Relaxed surfaces of Ba2ThCu4O8 (Cmmm)

Miller indices refer to the conventional cell with roughly a = 3.9 Å, b = 27.6 Å, c = 3.9 Å. A slab's termination, or an adsorbate's site, needn't be the most stable one. Unless it was free, the lattice is the bulk crystal's, which may come from another functional.

A (010) slab (4 Ba, 8 Cu, 16 O and 2 Th atoms), relaxed in r2SCAN with the first 8 atoms held:
30
Lattice="5.5579 0 0 -0.0534 5.5576 0 0 0 27.2648" pbc="T T F"
Ba 4.155 1.389 13.529
Ba 1.349 4.168 13.529
O 1.374 1.391 13.595
O 4.126 4.17 13.595
Cu 1.379 1.386 15.449
Cu 4.131 4.165 15.449
O -0.025 2.778 15.571
O 2.727 5.556 15.571
Cu 1.376 1.389 8.024
Cu 4.128 4.168 8.024
O 0 0 8.313
O 2.779 0 8.301
O -0.027 2.779 8.301
O 2.752 2.779 8.313
Th 4.155 1.389 9.658
Th 1.349 4.168 9.658
O 0 0 11.164
O 2.779 0 11.154
O -0.027 2.779 11.154
O 2.752 2.779 11.164
Cu 1.376 1.39 11.466
Cu 4.128 4.168 11.466
O 1.378 1.387 17.332
O 4.131 4.166 17.332
Cu -0.025 2.777 17.452
Cu 2.727 5.556 17.452
Ba 2.754 2.777 19.213
Ba -0.051 5.555 19.213
O -0.023 2.775 19.338
O 2.729 5.554 19.338

A (371) slab (20 Ba, 40 Cu, 80 O and 10 Th atoms), relaxed in r2SCAN:
150
Lattice="12.38 0 0 5.5964 14.2176 0 0 0 30.1395" pbc="T T F"
Cu 1.183 0.731 8.117
O 12.423 2.058 8.423
O 7.854 13.524 8.413
Cu 12.463 3.695 9.138
Cu 9.563 14.006 9.093
Ba 10.082 1.256 9.702
O 11.177 13.171 9.735
O 12.315 5.379 9.782
Th 6.921 11.825 9.823
O 17.528 13.132 9.753
O 3.669 1.479 9.93
Ba 10.483 7.546 9.867
O 8.834 10.227 9.863
O 8.485 3.3 10.082
Cu 3.717 3.242 10.342
Cu 13.01 13.373 10.328
Cu 8.361 5.048 10.438
O 8.314 6.84 10.775
O 14.761 12.647 10.834
O 3.706 4.967 10.967
Ba 14.216 6.903 10.958
O 12.363 9.68 10.993
O 6.291 9.862 11.008
Th 10.53 11.318 10.969
O 8.615 12.783 11.003
O 7.687 0.962 11.069
Ba 1.293 1.078 11.097
O 11.735 3.018 11.131
Cu 8.065 9.283 11.441
Cu 16.665 12.801 11.411
Cu 11.687 4.864 11.509
Cu 7.598 2.724 11.575
Ba 5.724 6.621 11.872
Ba 5.024 0.668 12.045
O 11.731 6.672 12.026
Th 14.17 10.832 12.114
O 12.328 12.326 12.143
O 6.152 12.427 12.065
O 11.085 0.677 12.173
O 7.42 4.508 12.202
O 9.872 9.204 12.198
O 15.941 9.251 12.194
O 3.133 2.668 12.343
Cu 3.094 4.499 12.715
Cu 11.737 8.783 12.683
Cu 11.078 2.41 12.757
Cu 7.994 12.441 12.779
O 2.978 6.293 13.196
Th 5.477 10.329 13.155
O 9.86 11.914 13.217
O 16.06 11.959 13.168
Ba 8.666 0.129 13.345
O 6.824 2.318 13.317
O 11.086 4.209 13.267
Ba 9.23 6.373 13.289
O 7.384 8.788 13.307
O 2.497 0.278 13.405
O 13.541 8.832 13.442
Cu 6.722 4.095 13.879
Cu 15.417 8.363 13.877
Cu 11.717 12.053 13.936
Cu 2.485 2.022 13.964
O 6.627 5.898 14.298
O 7.346 11.5 14.37
O 13.638 11.557 14.387
O 10.474 1.974 14.535
O 2.431 3.824 14.46
Ba 12.893 5.996 14.474
O 11.092 8.477 14.549
Th 9.215 9.977 14.459
Ba 5.532 13.952 14.51
O 11.746 14.07 14.544
O 4.884 8.459 14.575
Cu 6.701 7.956 15.046
Cu 6.148 1.621 15.061
Cu 10.426 3.783 15.079
Cu 15.47 11.665 15.094
O 6.1 3.43 15.604
O 10.424 5.551 15.596
Ba 4.258 5.669 15.629
O 11.079 11.144 15.591
O 4.907 11.163 15.566
O 1.763 1.578 15.681
Th 12.955 9.644 15.681
Ba 9.278 13.625 15.666
O 8.532 8.064 15.753
O 14.825 8.122 15.77
O 15.543 13.723 15.843
Cu 1.709 3.381 16.175
Cu 10.454 7.568 16.204
Cu 9.852 1.308 16.26
Cu 6.753 11.258 16.262
O 14.077 5.125 16.735
O 8.63 10.79 16.698
O 9.749 3.086 16.823
Ba 7.908 5.274 16.795
O 14.787 10.834 16.833
O 5.488 1.194 16.872
O 12.31 7.707 16.923
Ba 12.941 13.248 16.85
O 6.813 13.33 16.945
O 6.111 7.662 16.972
Th 4.313 9.292 16.985
Cu 1.101 0.906 17.424
Cu 5.496 2.994 17.383
Cu 14.176 7.18 17.361
Cu 10.434 10.838 17.457
O 13.441 2.735 17.795
O 9.154 0.895 17.938
O 6.229 10.37 17.945
O 12.299 10.417 17.942
O 5.489 4.727 17.967
O 9.842 7.295 17.997
Th 8.001 8.789 18.026
Ba 11.55 4.734 18.095
O 3.638 7.194 18.075
O 10.439 12.95 18.114
Ba 16.446 12.999 18.266
Cu 4.887 0.54 18.631
Cu 8.975 2.68 18.565
Cu 5.505 6.82 18.729
Cu 14.105 10.339 18.699
O 4.839 2.386 19.009
Ba 2.901 4.325 19.043
O 8.886 4.441 19.071
O 13.556 6.837 19.137
O 15.88 9.759 19.132
O 9.807 9.942 19.147
O 0.49 0.438 19.17
Th 11.641 8.303 19.171
Ba 7.956 12.717 19.182
O 7.41 6.975 19.306
O 13.857 12.78 19.365
Cu 8.214 0.355 19.701
Cu 12.857 2.161 19.802
Cu 9.16 6.248 19.812
O 8.088 2.103 20.058
O 12.904 3.923 20.211
Th 15.249 7.796 20.317
O 13.337 9.393 20.277
Ba 11.688 12.074 20.272
O 4.259 0.024 20.358
Ba 6.492 4.148 20.438
O 4.642 6.489 20.387
O 10.994 6.45 20.405
Cu 4.112 1.708 21.003
Cu 12.608 5.615 21.047
O 4.152 3.345 21.718
O 14.317 6.097 21.727
Cu 3.012 4.672 22.023

A (151) slab (12 Ba, 24 Cu, 48 O and 6 Th atoms), relaxed in r2SCAN:
90
Lattice="5.5579 0 0 1.4567 15.2098 0 0 0 31.4763" pbc="T T F"
Cu 4.497 11.769 8.618
O 5.622 10.289 8.752
Ba 1.496 13.625 8.861
O 4.28 0.607 8.954
O 4.161 13.549 8.957
O 2.88 10.771 9.128
Cu 4.237 2.291 9.6
Th 4.087 8.856 9.668
Cu 4.232 15.205 9.825
O 2.733 7.016 10.216
O 5.452 7.058 10.213
Cu 1.338 10.411 10.208
O 4.349 3.966 10.282
Ba 1.417 4.277 10.291
O 2.583 1.668 10.661
O 2.752 14.709 11.031
Cu 4.111 6.037 11.177
O 1.234 12.407 11.246
O 5.448 9.588 11.433
O 2.682 9.563 11.503
Ba 4.049 12.283 11.521
Cu 1.23 1.185 11.86
Th 1.299 7.601 11.961
Cu 6.848 14.008 12.175
O 1.266 2.867 12.635
O 2.694 5.623 12.563
O 5.472 5.662 12.601
Ba 4.076 2.918 12.758
Cu 4.073 9.173 12.864
O 5.447 0.456 13.052
O 5.534 13.45 13.5
Cu 1.284 4.752 13.686
Ba 1.297 10.976 13.777
O 2.682 8.207 13.924
O 5.455 8.228 13.911
O 4.116 11.054 13.901
Cu 5.503 15.126 14.365
Th 4.055 6.317 14.479
Cu 4.112 12.721 14.725
O 2.648 4.413 15.076
O 5.442 4.411 15.081
O 4.045 1.568 15.219
Ba 1.261 1.655 15.205
Cu 1.266 7.895 15.303
O 4.093 14.409 15.526
O 2.656 12.179 15.95
Cu 4.025 3.483 16.172
Ba 4.031 9.723 16.271
O 1.246 9.81 16.257
O 2.643 6.965 16.4
O 5.408 6.967 16.394
Cu 2.637 13.867 16.751
Th 1.236 5.062 16.996
Cu 1.245 11.462 17.111
O 1.176 0.324 17.575
O 5.395 3.15 17.564
O 2.609 3.171 17.552
Ba 3.995 0.402 17.698
Cu 4.008 6.627 17.79
O 6.773 13.138 17.976
O 5.402 10.922 18.423
Cu 1.219 2.205 18.612
Ba 1.215 8.461 18.717
O 4.024 8.51 18.841
O 5.378 5.716 18.875
O 2.597 5.755 18.913
Cu 5.458 12.579 19.301
Th 3.993 3.777 19.514
Cu 4.062 10.193 19.617
O 2.61 1.815 19.973
O 5.402 1.79 20.043
Ba 2.699 14.304 19.956
O 5.516 14.18 20.23
Cu 1.181 5.341 20.298
O 3.997 11.879 20.446
O 2.708 9.709 20.818
Ba 3.875 7.101 21.184
O 0.941 7.413 21.195
Cu 3.954 0.967 21.268
O 5.397 4.32 21.262
O 2.558 4.362 21.26
Cu 2.518 11.383 21.653
Th 1.205 2.522 21.807
Cu 1.057 9.088 21.876
O 2.412 0.606 22.348
O 6.572 10.771 22.525
O 2.587 13.039 22.52
Ba 5.253 12.962 22.615
O 5.228 1.089 22.725
Cu 2.253 14.82 22.859

A (391) slab (20 Ba, 40 Cu, 80 O and 10 Th atoms), relaxed in r2SCAN with the first 68 atoms held:
150
Lattice="12.38 0 0 -1.8891 14.6485 0 0 0 29.4144" pbc="T T F"
Ba 6.784 10.617 12.148
O 0.593 10.556 12.176
Cu 9.897 2.124 12.296
O 4.931 8.491 12.352
O 9.266 6.636 12.453
Cu 4.301 13.003 12.509
O 1.224 4.57 12.629
Ba 7.413 4.51 12.658
Cu 0.596 8.841 12.88
Th 3.707 0.478 12.979
O 5.56 2.045 13.004
O 11.75 2.045 13.004
O -0.036 13.56 12.953
O 6.154 13.559 12.954
Cu 4.929 6.763 13.078
O 4.3 11.034 13.328
Ba 10.491 11.095 13.3
Cu 1.224 2.602 13.448
O 8.638 8.969 13.505
O 0.593 7.114 13.605
Cu 8.008 13.481 13.662
O 4.931 5.048 13.782
Ba 11.12 4.988 13.81
Cu 4.303 9.319 14.032
Th 7.414 0.956 14.131
O 3.671 14.038 14.106
O 9.861 14.037 14.106
O 3.077 2.523 14.156
O 9.267 2.523 14.156
Cu 8.636 7.241 14.23
O 8.007 11.512 14.48
Ba 1.818 11.573 14.452
Cu 4.93 3.08 14.601
O -0.035 9.447 14.657
O 4.3 7.592 14.757
Cu -0.666 13.959 14.814
O 8.638 5.526 14.934
Ba 2.447 5.466 14.962
Cu 8.009 9.797 15.184
Th 11.12 1.434 15.283
O 0.594 3.001 15.309
O 6.784 3.001 15.308
O 1.188 14.516 15.258
O 7.378 14.516 15.258
Cu -0.038 7.72 15.382
O -0.666 11.99 15.633
Ba 5.525 12.051 15.605
Cu 8.637 3.558 15.753
O 3.672 9.925 15.809
O 8.007 8.07 15.91
Cu 3.041 14.437 15.966
Ba 6.154 5.944 16.114
O -0.035 6.004 16.086
Cu -0.664 10.275 16.337
O 0.594 0.346 16.41
O 6.784 0.345 16.411
Th 2.447 1.912 16.436
O 4.301 3.479 16.461
O 10.491 3.479 16.461
Cu 3.669 8.198 16.535
O 3.041 12.468 16.785
Ba 9.232 12.529 16.757
Cu -0.036 4.036 16.905
O 7.379 10.403 16.962
Cu 8.637 0.267 17.118
O -0.667 8.548 17.062
O 3.672 6.483 17.239
Ba 9.861 6.422 17.267
Cu 2.95 10.132 8.169
O 4.044 11.564 8.382
O 1.776 8.833 8.559
Ba 8.034 8.845 8.759
O 6.496 7 9.146
Cu 5.762 11.384 9.115
O 6.885 0.256 9.444
Cu 1.853 7.279 9.468
O 7.459 12.125 9.562
Th 3.143 13.438 9.626
Cu 6.226 5.315 9.707
O 1.364 12.047 9.661
Ba -0.364 9.865 9.805
O 5.87 9.583 9.913
O 9.945 7.653 10.095
Cu 6.036 1.805 10.152
Cu 9.232 11.922 10.249
O 6.121 3.615 10.308
O 1.763 5.636 10.272
Ba 0.023 3.498 10.493
O 4.449 0.803 10.648
Cu 5.644 7.85 10.606
O 10.652 0.995 10.713
O -1.382 12.575 10.721
Th 6.791 14.232 10.701
Cu 10.012 5.956 10.787
O 4.917 12.526 10.793
O 9.297 10.078 10.9
Ba 3.153 10.084 11.105
O 1.23 8.055 11.289
Cu 0.554 12.564 11.297
O 10.265 4.248 11.374
O 5.494 6.133 11.408
Ba 3.779 3.966 11.501
Cu 9.315 8.388 11.722
O 8.153 1.476 11.933
O 1.769 1.576 11.872
Cu 1.212 6.29 11.939
O 2.435 12.978 11.887
O 8.585 13.111 11.902
Th 10.462 14.575 11.851
O 4.385 0.814 17.542
O 10.381 0.915 17.481
O 8.06 3.928 17.512
O 1.83 4.061 17.528
Cu 3.053 10.749 17.475
Th 6.183 2.464 17.564
Cu 7.33 8.651 17.692
Ba 0.486 13.073 17.913
O -1.229 10.906 18.006
O 6.38 12.79 18.04
Cu 3.712 4.475 18.118
O 3.034 8.983 18.126
Ba 1.112 6.955 18.309
O 7.348 6.961 18.514
O 11.728 4.513 18.621
Cu 6.633 11.082 18.628
O 7.882 1.395 18.701
Th 9.854 2.807 18.713
O 5.647 4.464 18.694
O 1.705 1.587 18.767
Cu 11.001 9.188 18.808
Ba 4.242 13.541 18.921
O 2.502 11.403 19.142
O 10.523 13.424 19.106
Cu 7.413 5.117 19.166
Cu 0.118 0.585 19.262
O 6.699 9.385 19.319
O 10.775 7.456 19.501
Ba 4.629 7.175 19.609
Cu 10.418 11.723 19.708
Th 1.122 3.601 19.789
O 2.901 4.991 19.754
O 9.185 4.913 19.853
Cu 2.412 9.76 19.946
O 11.65 2.134 19.971
Cu 10.883 5.655 20.299
O 10.148 10.038 20.268
Ba 8.611 8.194 20.655
O 2.489 8.206 20.856
O 0.221 5.475 21.032
Cu 1.314 6.908 21.245

A (351) slab (20 Ba, 40 Cu, 80 O and 10 Th atoms, net moment 0.8 μB), relaxed in r2SCAN:
150
Lattice="12.38 0 0 3.0773 13.885 0 0 0 29.7421" pbc="T T F"
O 4.222 12.071 8.076
Cu 5.893 11.443 8.566
O 5.644 9.666 9.219
Ba 11.874 9.902 9.154
O 10.388 7.791 9.255
O 13.851 12.112 9.291
O 7.499 12.217 9.288
Cu 10.115 6.021 9.407
Th 3.253 13.494 9.355
O 9.744 4.248 9.475
Cu 5.666 7.877 9.5
O 2.057 1.264 9.644
Cu 10.819 2.869 9.849
Cu 9.314 11.986 9.847
Ba 3.716 3.967 9.863
O 5.537 6.127 10.009
Ba 3.232 10.021 10.218
O 13.653 8.141 10.283
O 9.593 10.092 10.399
O 11.06 12.634 10.413
Cu 13.745 6.349 10.555
O 4.934 12.505 10.608
Th 3.737 0.093 10.66
O 11.83 1.604 10.684
O 5.584 1.714 10.832
O 1.561 4.565 10.846
Cu 9.488 8.289 10.784
Ba 7.553 4.404 10.9
Cu 12.985 12.443 10.947
Cu 1.266 2.126 11.241
O 9.344 6.464 11.26
Ba 6.901 10.327 11.439
O 4.958 8.298 11.534
O 12.961 10.323 11.561
O 14.834 12.854 11.625
Th 7.384 0.474 11.839
Cu 4.938 6.454 11.761
O 8.625 12.87 11.755
Cu 13.008 8.549 11.98
O 9.17 2.024 12.104
O 3.079 2.094 12.057
O 4.911 4.634 12.108
Ba 11.255 4.711 12.166
Cu 4.287 12.719 12.358
O 12.993 6.751 12.504
Cu 4.955 2.482 12.575
O 8.72 8.583 12.551
O 4.327 10.574 12.754
Ba 10.522 10.782 12.762
O 12.364 13.151 12.765
Th 11.068 0.878 12.937
O 6.153 13.195 12.865
Cu 8.659 6.761 13
O 0.57 2.392 13.163
Cu 4.327 8.799 13.202
O 6.76 2.358 13.337
O 8.616 4.932 13.315
Ba 2.452 4.833 13.363
O 4.328 6.959 13.54
Cu 8.007 13.005 13.564
Cu 8.628 2.794 13.825
O 12.391 8.843 13.787
Ba 14.232 11.049 13.897
O 8.017 10.943 13.983
O 3.64 13.496 14.022
O 9.932 13.465 14.048
Th 2.429 1.149 14.236
Cu 12.334 7.02 14.228
Cu 8.035 9.144 14.348
O 4.307 2.629 14.457
O 10.479 2.644 14.525
Ba 6.144 5.107 14.589
O 12.279 5.207 14.559
Cu 11.764 13.302 14.722
O 7.998 7.308 14.764
Cu 12.298 3.104 15.02
O 3.683 9.098 14.978
O 11.781 11.199 15.184
Ba 5.537 11.299 15.153
O 13.583 13.763 15.217
O 7.374 13.777 15.284
Cu 3.646 7.262 15.394
Th 6.175 1.372 15.505
Cu 11.728 9.386 15.515
O 1.748 2.942 15.693
O 8.041 2.909 15.72
Ba 9.83 5.356 15.845
O 3.663 5.463 15.759
Cu 3.054 13.612 15.917
O 11.67 7.563 15.955
Cu 3.673 3.402 16.177
O 7.353 9.447 16.202
O 1.844 0.163 16.405
O 3.065 11.474 16.428
Ba 9.229 11.573 16.378
Cu 7.354 7.606 16.54
O 8.035 0.128 16.577
Cu 3.022 9.645 16.743
Th 9.917 1.643 16.805
O 5.528 3.211 16.876
O 11.697 3.256 16.98
Ba 13.538 5.624 16.98
O 7.354 5.831 16.988
Cu 3.649 0.039 17.166
O 2.961 7.823 17.191
O 11.069 9.655 17.238
Cu 7.394 3.687 17.384
O 11.814 0.496 17.639
Ba 12.807 11.696 17.576
O 6.77 11.772 17.634
O 5.525 0.428 17.684
Cu 11.053 7.856 17.763
Th 1.22 2.048 17.904
O 3.056 3.535 17.986
Cu 6.743 9.952 17.981
O 9.227 3.552 18.117
O 11.099 6.082 18.183
O 6.723 8.108 18.208
Ba 4.78 6.079 18.303
Cu 7.338 0.395 18.5
O 2.337 9.942 18.482
Cu 11.076 3.962 18.796
Ba 4.128 12.002 18.842
O 3.021 0.807 18.91
O 10.12 11.84 18.895
Cu 2.193 8.117 18.958
O 9.154 0.917 19.057
Th 4.867 2.428 19.082
O 6.747 3.901 19.134
Cu 10.317 10.056 19.185
O 13.002 3.77 19.331
O 2.088 6.313 19.343
Ba 8.449 6.384 19.524
O 10.408 8.265 19.461
O 6.144 10.279 19.733
Cu 2.368 4.42 19.896
Ba 7.966 12.439 19.879
Cu 13.242 13.537 19.893
O 6.547 1.257 20.097
Cu 6.015 8.528 20.242
Cu 13.946 10.385 20.335
O 14.317 12.158 20.267
Th 8.429 2.912 20.387
O 4.183 4.189 20.453
O 10.21 4.293 20.451
O 6.037 6.74 20.522
O 13.673 8.615 20.487
Ba 12.187 6.503 20.589
Cu 5.789 4.963 21.176
O 7.46 4.334 21.666

A (171) slab (12 Ba, 24 Cu, 48 O and 6 Th atoms, net moment 1.5 μB), relaxed in r2SCAN with the first 45 atoms held:
90
Lattice="5.5579 0 0 1.2966 16.6629 0 0 0 30.5664" pbc="T T F"
O 2.806 8.197 12.135
O 5.585 8.198 12.135
O 4.233 0.728 12.373
Ba 4.21 5.429 12.413
Th 1.403 10.175 12.424
Ba 4.155 14.922 12.436
O 1.378 14.974 12.395
O 2.835 2.96 12.475
O 1.429 5.376 12.453
O 2.78 12.153 12.714
O 5.558 12.154 12.713
Cu 1.434 3.868 13.531
Cu 4.182 8.729 13.464
Cu 2.829 1.442 13.574
Cu 1.377 13.244 13.641
O 2.779 9.819 14.391
O 5.558 9.819 14.392
O 1.428 2.35 14.63
O 5.587 4.581 14.732
O 4.181 6.998 14.71
Ba 1.404 7.051 14.669
Th 4.156 11.797 14.681
Ba 1.349 16.543 14.692
O 4.13 16.596 14.652
O 2.753 13.776 14.97
O 5.532 13.775 14.97
Cu 1.377 10.351 15.721
Cu 5.581 3.064 15.83
Cu 4.186 5.49 15.788
Cu 4.129 14.866 15.897
O 2.753 11.441 16.648
O 5.532 11.441 16.648
Ba 2.805 1.502 16.949
O 5.586 1.555 16.908
O 4.18 3.972 16.886
Ba 4.156 8.673 16.926
Th 1.35 13.419 16.937
O 2.781 6.203 16.988
O 1.375 8.62 16.966
O 2.726 15.397 17.226
O 5.505 15.398 17.226
Cu 1.38 7.112 18.044
Cu 4.129 11.972 17.977
Cu 2.775 4.686 18.087
Cu 1.323 16.488 18.154
Ba 4.345 1.895 7.961
O 1.696 2.172 8.226
O 4.27 16.504 8.316
Cu 1.567 0.64 9.182
Cu 4.284 14.946 9.222
Cu 4.557 5.507 9.494
O 5.69 6.985 9.631
O 4.268 3.694 9.929
O 2.962 6.623 10.003
Ba 1.599 3.953 10.111
O 0.113 1.305 10.212
Ba 1.494 13.111 10.233
O 4.429 13.435 10.175
O 2.631 15.753 10.2
Th 4.198 8.617 10.272
O 2.831 10.506 10.54
O 5.567 10.465 10.546
Cu 1.453 7.189 11.034
Cu 4.244 2.272 11.258
Cu 1.312 16.467 11.322
Cu 4.207 11.574 11.372
O 2.687 13.047 18.9
O 5.559 13.01 18.909
Ba 5.601 3.104 19.044
O 1.354 5.559 19.111
Ba 1.248 10.34 19.124
O 2.85 3.261 19.24
O 5.603 7.78 19.184
O 3.867 10.09 19.184
Th 4.112 15.002 19.292
O 1.432 0.444 19.422
O 4.209 0.471 19.484
Cu 3.996 8.547 20.119
Cu 1.343 13.794 20.114
Cu 5.437 6.241 20.281
Cu 2.765 1.454 20.553
O 3.909 6.995 21.033
O 2.653 14.844 21.026
O 5.584 14.831 21.017
Th 0.024 0.032 21.336
Ba 2.623 4.846 21.448
O 5.525 4.775 21.442
O 1.244 2.006 21.596
O 4.039 1.619 21.999
Cu 5.216 3.056 21.982

A (113) slab (20 Ba, 40 Cu, 80 O and 10 Th atoms), relaxed in r2SCAN:
150
Lattice="12.4755 0 0 1.8756 13.5445 0 0 0 28.0355" pbc="T T F"
O 6.98 12.029 7.802
O 12.797 12.394 8.078
Cu 0.839 2.971 8.222
O 12.191 4.365 8.187
Cu 12.625 6.108 8.312
Ba 6.105 4.078 8.507
O 12.688 7.906 8.452
Cu 1.99 11.725 8.474
Th 6.386 0.059 8.606
Cu 5.372 11.606 8.701
Ba 8.201 9.964 8.788
O 8.197 1.567 8.915
Cu 1.986 8.082 8.871
O 1.97 1.773 8.961
O 1.864 9.893 8.993
O 2.037 6.235 9.069
O 3.683 12.173 9.122
O 9.968 12.225 9.138
Cu 3.725 2.168 9.463
Cu 3.845 6.121 9.489
O 3.771 7.988 9.48
Th 10.098 0.102 9.626
O 3.929 4.262 9.623
Ba 10.116 3.975 9.674
O 5.738 6.299 9.8
Cu 5.685 8.195 9.768
O 5.844 10.064 9.773
O 5.571 1.767 9.928
Ba 11.962 9.964 9.887
O 11.772 1.69 10.186
Cu 7.568 6.148 10.546
O 7.56 8.028 10.457
O 7.663 12.554 10.481
O 7.507 4.263 10.564
O 13.824 12.462 10.591
Th 1.333 0.387 10.718
Cu 7.557 2.086 10.737
Ba 1.399 4.283 10.859
O 9.364 9.993 11.125
Ba 3.268 10.198 11.136
Cu 9.465 12.149 11.072
O 9.426 6.248 11.201
Cu 9.409 8.132 11.215
O 9.387 1.838 11.475
O 3.178 1.907 11.538
O 11.319 12.474 11.612
O 4.962 12.636 11.715
O 11.315 4.336 11.928
Cu 11.297 6.199 11.884
O 11.284 8.073 11.877
Cu 11.289 2.089 12.02
Th 4.944 0.445 12.116
Ba 5.028 4.247 12.087
Ba 6.894 10.235 12.323
Cu 13.184 12.232 12.344
O 13.155 10.066 12.388
Cu 13.161 8.221 12.483
O 0.682 1.857 12.624
O 6.842 1.922 12.583
O 13.171 6.349 12.576
O 8.846 12.576 12.897
O 2.547 12.529 13.002
O 2.537 8.149 13.138
Ba 8.789 4.337 13.213
Cu 2.551 6.283 13.207
Cu 2.525 2.223 13.308
O 2.579 4.43 13.27
Th 8.779 0.517 13.398
Cu 4.423 12.356 13.543
O 4.435 10.149 13.635
Ba 10.689 10.22 13.582
Cu 4.434 8.296 13.693
O 4.415 6.42 13.772
O 10.72 1.964 13.899
O 4.415 1.981 13.971
O 6.328 12.638 14.063
O 12.498 12.655 14.138
Cu 6.31 6.323 14.342
O 6.329 8.2 14.263
O 6.309 4.47 14.4
Cu 6.32 2.263 14.493
Ba 12.53 4.399 14.455
Th 0.089 0.559 14.637
Cu 8.218 12.396 14.728
Cu 8.192 8.336 14.828
O 8.164 10.19 14.766
Ba 1.955 10.282 14.823
O 8.206 6.47 14.897
O 8.196 2.089 15.037
O 1.897 2.044 15.139
O 10.061 12.762 15.412
O 10.048 8.271 15.459
O 3.902 12.697 15.453
O 10.064 4.554 15.648
Cu 10.058 6.398 15.552
Cu 10.035 2.388 15.693
Ba 3.85 4.384 15.713
Th 3.923 0.629 15.919
Ba 5.715 10.372 15.948
Cu 11.931 12.531 16.016
O 11.905 10.283 16.108
O 11.935 6.546 16.159
Cu 11.922 8.42 16.152
O 5.78 1.983 16.32
O 11.9 2.145 16.424
O 7.565 12.712 16.496
O 13.832 12.781 16.561
Cu 1.335 6.487 16.82
O 1.318 8.371 16.835
Ba 7.476 4.423 16.899
O 1.38 4.627 16.91
Cu 1.279 2.471 16.964
Ba 9.345 10.337 17.177
Th 7.535 0.689 17.317
Cu 3.187 12.534 17.299
O 9.395 2.16 17.448
Cu 3.175 8.472 17.491
O 3.237 10.356 17.472
O 3.081 2.065 17.554
O 3.183 6.591 17.579
O 11.448 12.93 17.85
Ba 11.258 4.657 18.149
O 5.173 12.852 18.107
O 5.006 8.32 18.236
O 4.899 4.556 18.262
Cu 5.059 6.425 18.268
Th 11.247 0.973 18.411
O 6.814 10.358 18.412
Ba 13.102 10.645 18.361
Cu 6.899 8.499 18.547
O 6.972 6.633 18.556
Cu 7.018 12.452 18.572
O 0.777 2.395 18.898
O 7.061 2.447 18.912
O 8.88 4.728 19.042
O 8.706 8.386 18.968
O 8.773 12.847 19.074
O 2.547 13.053 19.121
Ba 2.543 4.656 19.248
Cu 8.757 6.539 19.164
Cu 5.373 3.015 19.334
Th 2.483 1.016 19.43
Ba 4.638 10.543 19.529
Cu 8.756 2.894 19.556
O 10.531 6.714 19.584
Cu 10.595 8.513 19.724
O 11.028 10.255 19.849
Cu 9.904 11.649 19.814
O 10.424 2.226 19.957
O 3.764 2.591 20.234

A (061) slab (16 Ba, 32 Cu, 64 O and 8 Th atoms, net moment 0.6 μB), relaxed in r2SCAN:
120
Lattice="7.8977 0 0 -1.9737 17.9092 0 0 0 28.4006" pbc="T T F"
O 0.001 9.19 8.398
O 3.95 9.19 8.398
O 0.001 1.739 8.987
O 3.95 1.739 8.987
Ba 1.976 7.948 9.149
Ba 5.924 7.948 9.149
Cu 0.001 10.735 9.244
Cu 3.95 10.735 9.244
O 1.975 4.931 9.269
O 5.924 4.931 9.269
O 1.976 10.816 9.415
O 5.925 10.817 9.415
Cu 0.001 5.248 9.567
Cu 3.95 5.248 9.567
Th 1.975 2.686 9.797
Th 5.924 2.686 9.797
Cu 0.001 0.227 10.169
Cu 3.95 0.227 10.169
O 1.975 0.204 10.323
O 5.924 0.204 10.323
O 0.001 12.325 10.275
O 3.95 12.325 10.275
Cu 1.976 12.356 10.406
Cu 5.925 12.356 10.406
Ba 0.002 15.055 10.411
Ba 3.95 15.055 10.411
O 0.001 3.693 10.912
O 3.95 3.694 10.912
O -0.001 6.711 10.892
O 3.948 6.711 10.893
O 1.976 13.872 11.504
O 5.925 13.872 11.504
O 1.976 16.858 11.639
O 5.925 16.858 11.639
Cu 0.003 8.191 11.978
Cu 3.952 8.191 11.979
O 1.977 8.246 12.1
O 5.926 8.246 12.1
O 1.975 2.355 12.216
O 5.924 2.355 12.216
Ba 1.976 5.461 12.329
Ba 5.925 5.461 12.329
Cu 0.001 2.584 12.451
Cu 3.95 2.584 12.451
Th 1.975 0.017 12.739
Th 5.924 0.017 12.739
Cu 1.976 15.342 13.043
Cu 5.925 15.342 13.043
Ba 0.002 12.387 13.136
Ba 3.95 12.387 13.136
O 0.001 9.625 13.193
O 3.95 9.625 13.193
O 0.002 15.566 13.205
O 3.95 15.566 13.205
Cu 1.974 9.7 13.271
Cu 5.923 9.7 13.271
O 0.001 1.043 13.675
O 3.95 1.043 13.675
O 0 4.146 13.968
O 3.949 4.146 13.968
O 1.977 11.146 14.432
O 5.926 11.146 14.432
O 1.976 14.249 14.725
O 5.925 14.249 14.725
Cu 0.002 5.592 15.13
Cu 3.951 5.592 15.13
O 1.976 5.667 15.207
O 5.925 5.667 15.207
O 0.001 17.635 15.196
O 3.95 17.635 15.196
Ba 1.975 2.905 15.264
Ba 5.924 2.905 15.264
Cu 1.976 17.86 15.357
Cu 5.925 17.86 15.357
Th 0.002 15.275 15.661
Th 3.95 15.275 15.661
Cu 1.976 12.708 15.95
Cu 5.925 12.708 15.95
Ba 0.001 9.831 16.072
Ba 3.95 9.831 16.072
O 0.002 12.937 16.185
O 3.95 12.937 16.185
O 0 7.046 16.301
O 3.948 7.046 16.301
Cu 1.974 7.101 16.422
Cu 5.922 7.101 16.422
O 1.976 16.343 16.761
O 5.925 16.343 16.761
O 0.001 1.42 16.897
O 3.95 1.42 16.897
O 1.977 8.581 17.508
O 5.926 8.581 17.508
O 1.976 11.598 17.488
O 5.925 11.599 17.488
Ba 1.975 0.237 17.989
Ba 5.924 0.237 17.989
Cu 0.001 2.936 17.995
Cu 3.95 2.936 17.995
O 1.975 2.967 18.126
O 5.924 2.967 18.126
O 0.002 15.088 18.078
O 3.95 15.088 18.078
Cu 1.976 15.065 18.232
Cu 5.925 15.065 18.232
Th 0.002 12.606 18.603
Th 3.95 12.606 18.603
Cu 1.976 10.044 18.833
Cu 5.924 10.044 18.833
O 0.001 4.475 18.985
O 3.95 4.476 18.985
O 0.001 10.361 19.132
O 3.951 10.361 19.132
Cu 1.975 4.557 19.157
Cu 5.924 4.557 19.157
Ba 0.001 7.344 19.252
Ba 3.95 7.344 19.251
O 1.976 13.553 19.414
O 5.925 13.553 19.414
O 1.976 6.102 20.003
O 5.925 6.102 20.003
